Relaxed structures: Fm-3m Cu(110) on P213 FeSi(110)

3 cells of Cu(110) on 1 of FeSi(110), with [1-1-2] along [001]; the film is strained by +0.6% and +0.6% in the plane and −0.3% along its normal. The learned potential PET-MAD placed the film on the substrate, for up to three pairs of terminations. DFT then relaxed up to 6 Å on each side of the interface, with the rest of the substrate held and the rest of the film rigid, and the same atoms of each slab alone.

The slab of P213 FeSi(110) alone (32 Fe and 32 Si atoms), relaxed in r2SCAN+rVV10:
64
Lattice="4.3987 0 0 0 6.2207 0 0 0 38.4" pbc="T T F"
Si 2.655 6.091 7.048
Si 1.746 3.683 7.643
Fe 0.466 5.555 7.622
Fe 3.926 3.19 8.274
Fe 1.729 1.525 8.433
Si 3.979 1.023 8.959
Fe 2.7 5.338 9.181
Si 0.408 4.687 9.709
Si 2.605 3.083 10.082
Fe 0.481 2.402 10.649
Si 1.801 0.586 10.655
Fe 3.907 0.006 11.364
Fe 1.708 4.657 11.531
Fe 2.692 2.252 12.207
Si 3.994 4.094 12.211
Si 0.401 1.555 12.771
Si 2.601 0 13.191
Si 1.798 3.678 13.758
Fe 0.497 5.518 13.758
Fe 3.902 3.11 14.461
Fe 1.703 1.555 14.611
Si 3.997 0.988 15.314
Fe 2.696 5.368 15.314
Si 0.401 4.665 15.881
Si 2.601 3.11 16.301
Si 1.798 0.568 16.869
Fe 0.497 2.408 16.869
Fe 3.902 0 17.571
Fe 1.703 4.665 17.722
Fe 2.696 2.257 18.424
Si 3.997 4.098 18.424
Si 0.401 1.555 18.992
Si 2.601 0 19.412
Si 1.798 3.678 19.979
Fe 0.497 5.518 19.979
Fe 3.902 3.11 20.681
Fe 1.703 1.555 20.832
Si 3.997 0.988 21.534
Fe 2.696 5.368 21.534
Si 0.401 4.665 22.102
Si 2.601 3.11 22.522
Si 1.798 0.568 23.09
Fe 0.497 2.408 23.09
Fe 3.902 0 23.792
Fe 1.703 4.665 23.942
Fe 2.696 2.257 24.645
Si 3.997 4.098 24.645
Si 0.401 1.555 25.212
Si 2.601 0 25.632
Si 1.792 3.679 26.204
Fe 0.495 5.521 26.195
Fe 3.905 3.12 26.875
Fe 1.706 1.548 27.041
Si 4 0.97 27.758
Fe 2.682 5.373 27.766
Si 0.398 4.682 28.339
Si 2.611 3.092 28.706
Fe 0.5 2.437 29.221
Si 1.751 0.542 29.437
Fe 3.91 0.056 29.996
Fe 1.712 4.606 30.146
Fe 2.691 2.223 30.786
Si 3.935 4.118 30.803
Si 0.499 1.795 31.404

The strained slab of Fm-3m Cu(110) alone (30 Cu atoms), relaxed in r2SCAN+rVV10:
30
Lattice="4.3987 0 0 0 6.2207 0 0 0 25.6" pbc="T T F"
Cu 3.3 1.161 7.266
Cu 1.834 3.235 7.266
Cu 0.368 5.308 7.266
Cu 1.102 1.161 8.386
Cu 4.034 3.235 8.386
Cu 2.568 5.308 8.386
Cu 3.301 1.161 9.693
Cu 1.835 3.235 9.693
Cu 0.369 5.308 9.693
Cu 1.102 1.161 10.923
Cu 4.035 3.235 10.923
Cu 2.569 5.309 10.923
Cu 3.302 1.161 12.171
Cu 1.836 3.235 12.171
Cu 0.369 5.309 12.171
Cu 1.103 1.162 13.421
Cu 4.035 3.235 13.421
Cu 2.569 5.309 13.421
Cu 3.302 1.161 14.652
Cu 1.836 3.235 14.652
Cu 0.37 5.308 14.652
Cu 1.105 1.158 15.881
Cu 4.037 3.232 15.881
Cu 2.571 5.305 15.881
Cu 3.302 1.161 17.177
Cu 1.836 3.234 17.177
Cu 0.37 5.308 17.177
Cu 1.102 1.161 18.3
Cu 4.034 3.235 18.3
Cu 2.568 5.309 18.3
